Relaxed structures from a DFT study of gaseous ZrCl4(C2H4); name: tetrachloro(ethylene)zirconium

They can include metastable forms and fragments. An ion may have rearranged or come apart. Learned potentials proposed many of the starting structures.

The neutral form of ZrCl4(C2H4) (2 C, 4 Cl, 4 H and 1 Zr atoms, singlet), relaxed in ωB97X-D3(BJ):
11
pbc="F F F"
Zr -0.373 0.512 -1.373
Cl 1.688 -0.423 -1.943
Cl -1.074 1.196 -3.469
Cl -2.135 -0.94 -0.853
Cl -0.305 2.58 -0.296
C 0.038 0.027 1.589
C 0.694 -0.992 1.034
H -1.042 0.018 1.695
H 0.562 0.886 1.989
H 1.775 -0.995 0.962
H 0.173 -1.869 0.665

The cation of ZrCl4(C2H4) (2 C, 4 Cl, 4 H and 1 Zr atoms, charge +1, doublet), relaxed in ωB97X-D3(BJ):
11
pbc="F F F"
Zr -0.577 -0.216 -2.176
Cl 0.672 -1.621 -3.462
Cl -1.803 1.252 -3.411
Cl -1.877 -1.361 -0.659
Cl 0.909 1.018 -0.686
C 0.152 0.768 1.561
C 0.768 -0.456 1.828
H -0.901 0.803 1.307
H 0.629 1.697 1.852
H 1.786 -0.496 2.199
H 0.243 -1.388 1.647

The anion of ZrCl4(C2H4) (2 C, 4 Cl, 4 H and 1 Zr atoms, charge -1, doublet), relaxed in ωB97X-D3(BJ):
11
pbc="F F F"
Zr -0.328 0.618 -0.886
Cl 2.055 1.112 -1.168
Cl -0.471 -0.4 -3.079
Cl -2.591 -0.112 -0.294
Cl -0.862 2.945 -0.486
C 0.269 -0.089 1.337
C 0.412 -1.201 0.495
H -0.63 0.041 1.928
H 1.132 0.511 1.606
H 1.388 -1.476 0.112
H -0.373 -1.947 0.435

The neutral form of ZrCl3(C2H4) (2 C, 3 Cl, 4 H and 1 Zr atoms, doublet), relaxed in ωB97X-D3(BJ):
10
pbc="F F F"
Zr -0.556 -0.841 -0.671
Cl 0.234 -0.577 -2.873
Cl 0.15 -2.923 0.125
Cl -2.838 -0.336 -0.618
C 0.791 0.95 0.058
C 0.13 0.484 1.193
H 1.812 0.649 -0.161
H 0.427 1.817 -0.487
H 0.62 -0.198 1.881
H -0.769 0.975 1.553

The cation of ZrCl3(C2H4) (2 C, 3 Cl, 4 H and 1 Zr atoms, charge +1, singlet), relaxed in ωB97X-D3(BJ):
10
pbc="F F F"
Zr -0.534 -0.928 -0.88
Cl -0.161 -0.373 -3.051
Cl 0.457 -2.869 -0.239
Cl -2.702 -0.771 -0.223
C 0.91 0.859 0.205
C 0.039 0.757 1.226
H 1.792 0.216 0.154
H 0.838 1.666 -0.523
H 0.152 -0.006 1.995
H -0.792 1.448 1.336

The anion of ZrCl3(C2H4) (2 C, 3 Cl, 4 H and 1 Zr atoms, charge -1, singlet), relaxed in ωB97X-D3(BJ):
10
pbc="F F F"
Zr -0.535 -0.796 -0.595
Cl 0.203 -0.686 -2.951
Cl 0.222 -2.993 0.086
Cl -2.897 -0.29 -0.714
C 0.735 0.886 -0.038
C 0.051 0.377 1.185
H 1.811 0.73 -0.126
H 0.441 1.864 -0.421
H 0.671 -0.114 1.936
H -0.702 1.022 1.638
